Relaxed structures from a DFT study of a single Cu adatom on Cu(111) with Mo in a quarter of its top layer

They can include metastable forms and reference structures, such as a clean host or a free molecule. Learned potentials proposed many of the starting structures, and made any amorphous part.

A clean slab (Cu60Mo4, net moment 8.8 μB), relaxed in r2SCAN+rVV10 with the first 32 atoms held:
64
Lattice="10.0709 0 0 5.0354 8.7217 0 0 0 21.7" pbc="T T F"
Cu 1.259 0.727 2
Cu 3.776 0.727 2
Cu 6.294 0.727 2
Cu 8.812 0.727 2
Cu 2.518 2.907 2
Cu 5.035 2.907 2
Cu 7.553 2.907 2
Cu 10.071 2.907 2
Cu 3.776 5.088 2
Cu 6.294 5.088 2
Cu 8.812 5.088 2
Cu 11.33 5.088 2
Cu 5.035 7.268 2
Cu 7.553 7.268 2
Cu 10.071 7.268 2
Cu 12.589 7.268 2
Cu 2.518 1.454 4.056
Cu 5.035 1.454 4.056
Cu 7.553 1.454 4.056
Cu 10.071 1.454 4.056
Cu 3.776 3.634 4.056
Cu 6.294 3.634 4.056
Cu 8.812 3.634 4.056
Cu 11.33 3.634 4.056
Cu 5.035 5.814 4.056
Cu 7.553 5.814 4.056
Cu 10.071 5.814 4.056
Cu 12.589 5.814 4.056
Cu 6.294 7.995 4.056
Cu 8.812 7.995 4.056
Cu 11.33 7.995 4.056
Cu 13.847 7.995 4.056
Cu 0.007 0.004 6.107
Cu 2.51 0.004 6.107
Cu 5.043 0.004 6.107
Cu 7.546 0.004 6.107
Cu 1.259 2.172 6.107
Cu 3.777 2.18 6.096
Cu 6.294 2.172 6.107
Cu 8.812 2.18 6.096
Cu 2.525 4.365 6.107
Cu 5.028 4.365 6.107
Cu 7.56 4.365 6.107
Cu 10.064 4.365 6.107
Cu 3.776 6.533 6.107
Cu 6.294 6.541 6.096
Cu 8.812 6.533 6.107
Cu 11.33 6.541 6.096
Cu 3.776 0.726 8.156
Cu 8.812 0.726 8.156
Cu 2.517 2.908 8.156
Cu 5.036 2.908 8.156
Cu 7.552 2.908 8.156
Cu 10.072 2.908 8.156
Cu 6.294 5.086 8.156
Cu 11.33 5.086 8.156
Cu 5.034 7.269 8.156
Cu 7.554 7.269 8.156
Cu 10.07 7.269 8.156
Cu 12.59 7.269 8.156
Mo 1.259 0.727 8.363
Mo 6.294 0.727 8.363
Mo 3.776 5.088 8.363
Mo 8.812 5.088 8.363

A clean slab (Cu60Mo4, net moment 5.5 μB), relaxed in PBEsol with the first 32 atoms held:
64
Lattice="10.08 0 0 5.04 8.7295 0 0 0 21.7195" pbc="T T F"
Cu 1.26 0.727 2.002
Cu 3.78 0.727 2.002
Cu 6.3 0.727 2.002
Cu 8.82 0.727 2.002
Cu 2.52 2.91 2.002
Cu 5.04 2.91 2.002
Cu 7.56 2.91 2.002
Cu 10.08 2.91 2.002
Cu 3.78 5.092 2.002
Cu 6.3 5.092 2.002
Cu 8.82 5.092 2.002
Cu 11.34 5.092 2.002
Cu 5.04 7.274 2.002
Cu 7.56 7.274 2.002
Cu 10.08 7.274 2.002
Cu 12.6 7.274 2.002
Cu 2.52 1.455 4.059
Cu 5.04 1.455 4.059
Cu 7.56 1.455 4.059
Cu 10.08 1.455 4.059
Cu 3.78 3.637 4.059
Cu 6.3 3.637 4.059
Cu 8.82 3.637 4.059
Cu 11.34 3.637 4.059
Cu 5.04 5.82 4.059
Cu 7.56 5.82 4.059
Cu 10.08 5.82 4.059
Cu 12.6 5.82 4.059
Cu 6.3 8.002 4.059
Cu 8.82 8.002 4.059
Cu 11.34 8.002 4.059
Cu 13.86 8.002 4.059
Cu 0.005 0.003 6.108
Cu 2.515 0.003 6.108
Cu 5.045 0.003 6.108
Cu 7.555 0.003 6.108
Cu 1.26 2.177 6.108
Cu 3.78 2.182 6.108
Cu 6.3 2.177 6.108
Cu 8.82 2.182 6.108
Cu 2.525 4.367 6.108
Cu 5.035 4.367 6.108
Cu 7.565 4.367 6.108
Cu 10.075 4.367 6.108
Cu 3.78 6.541 6.108
Cu 6.3 6.547 6.108
Cu 8.82 6.541 6.108
Cu 11.34 6.547 6.108
Cu 3.78 0.718 8.171
Cu 8.82 0.718 8.171
Cu 2.512 2.914 8.171
Cu 5.048 2.914 8.171
Cu 7.552 2.914 8.171
Cu 10.088 2.914 8.171
Cu 6.3 5.083 8.171
Cu 11.34 5.083 8.171
Cu 5.032 7.279 8.171
Cu 7.568 7.279 8.171
Cu 10.072 7.279 8.171
Cu 12.608 7.279 8.171
Mo 1.26 0.727 8.275
Mo 6.3 0.727 8.275
Mo 3.78 5.092 8.275
Mo 8.82 5.092 8.275

A clean slab (Cu60Mo4, net moment 5.4 μB), relaxed in PBEsol with the first 32 atoms held:
64
Lattice="10.08 0 0 5.04 8.7295 0 0 0 21.7195" pbc="T T F"
Cu 1.26 0.727 2.002
Cu 3.78 0.727 2.002
Cu 6.3 0.727 2.002
Cu 8.82 0.727 2.002
Cu 2.52 2.91 2.002
Cu 5.04 2.91 2.002
Cu 7.56 2.91 2.002
Cu 10.08 2.91 2.002
Cu 3.78 5.092 2.002
Cu 6.3 5.092 2.002
Cu 8.82 5.092 2.002
Cu 11.34 5.092 2.002
Cu 5.04 7.274 2.002
Cu 7.56 7.274 2.002
Cu 10.08 7.274 2.002
Cu 12.6 7.274 2.002
Cu 2.52 1.455 4.059
Cu 5.04 1.455 4.059
Cu 7.56 1.455 4.059
Cu 10.08 1.455 4.059
Cu 3.78 3.637 4.059
Cu 6.3 3.637 4.059
Cu 8.82 3.637 4.059
Cu 11.34 3.637 4.059
Cu 5.04 5.82 4.059
Cu 7.56 5.82 4.059
Cu 10.08 5.82 4.059
Cu 12.6 5.82 4.059
Cu 6.3 8.002 4.059
Cu 8.82 8.002 4.059
Cu 11.34 8.002 4.059
Cu 13.86 8.002 4.059
Cu 0.005 0.003 6.108
Cu 2.515 0.003 6.108
Cu 5.045 0.003 6.108
Cu 7.555 0.003 6.108
Cu 1.26 2.177 6.108
Cu 3.78 2.182 6.108
Cu 6.3 2.177 6.108
Cu 8.82 2.182 6.108
Cu 2.525 4.367 6.108
Cu 5.035 4.367 6.108
Cu 7.565 4.367 6.108
Cu 10.075 4.367 6.108
Cu 3.78 6.541 6.108
Cu 6.3 6.547 6.108
Cu 8.82 6.541 6.108
Cu 11.34 6.547 6.108
Cu 3.78 0.718 8.171
Cu 8.82 0.718 8.171
Cu 2.512 2.914 8.171
Cu 5.048 2.914 8.171
Cu 7.552 2.914 8.171
Cu 10.088 2.914 8.171
Cu 6.3 5.083 8.171
Cu 11.34 5.083 8.171
Cu 5.032 7.279 8.171
Cu 7.568 7.279 8.171
Cu 10.072 7.279 8.171
Cu 12.608 7.279 8.171
Mo 1.26 0.727 8.275
Mo 6.3 0.727 8.275
Mo 3.78 5.092 8.275
Mo 8.82 5.092 8.275

A clean slab (Cu60Mo4, net moment 8.8 μB), relaxed in RPBE with the first 32 atoms held:
64
Lattice="10.3891 0 0 5.1946 8.9972 0 0 0 22.3857" pbc="T T F"
Cu 1.299 0.75 2.063
Cu 3.896 0.75 2.063
Cu 6.493 0.75 2.063
Cu 9.091 0.75 2.063
Cu 2.597 2.999 2.063
Cu 5.195 2.999 2.063
Cu 7.792 2.999 2.063
Cu 10.389 2.999 2.063
Cu 3.896 5.248 2.063
Cu 6.493 5.248 2.063
Cu 9.091 5.248 2.063
Cu 11.688 5.248 2.063
Cu 5.195 7.498 2.063
Cu 7.792 7.498 2.063
Cu 10.389 7.498 2.063
Cu 12.986 7.498 2.063
Cu 2.597 1.5 4.184
Cu 5.194 1.5 4.184
Cu 7.792 1.5 4.184
Cu 10.389 1.5 4.184
Cu 3.896 3.749 4.184
Cu 6.493 3.749 4.184
Cu 9.091 3.749 4.184
Cu 11.688 3.749 4.184
Cu 5.195 5.998 4.184
Cu 7.792 5.998 4.184
Cu 10.389 5.998 4.184
Cu 12.986 5.998 4.184
Cu 6.493 8.247 4.184
Cu 9.091 8.247 4.184
Cu 11.688 8.247 4.184
Cu 14.285 8.247 4.184
Cu 0.007 0.004 6.293
Cu 2.59 0.004 6.293
Cu 5.201 0.004 6.293
Cu 7.785 0.004 6.293
Cu 1.299 2.241 6.293
Cu 3.896 2.249 6.292
Cu 6.493 2.241 6.293
Cu 9.091 2.249 6.292
Cu 2.604 4.502 6.293
Cu 5.188 4.502 6.293
Cu 7.799 4.502 6.293
Cu 10.382 4.502 6.293
Cu 3.896 6.74 6.293
Cu 6.493 6.748 6.292
Cu 9.091 6.74 6.293
Cu 11.688 6.748 6.292
Cu 3.896 0.745 8.419
Cu 9.091 0.745 8.419
Cu 2.593 3.001 8.419
Cu 5.199 3.001 8.419
Cu 7.787 3.001 8.419
Cu 10.393 3.001 8.419
Cu 6.493 5.243 8.419
Cu 11.688 5.243 8.419
Cu 5.19 7.5 8.419
Cu 7.796 7.5 8.419
Cu 10.385 7.5 8.419
Cu 12.991 7.5 8.419
Mo 1.299 0.75 8.526
Mo 6.493 0.75 8.526
Mo 3.896 5.248 8.526
Mo 9.091 5.248 8.526
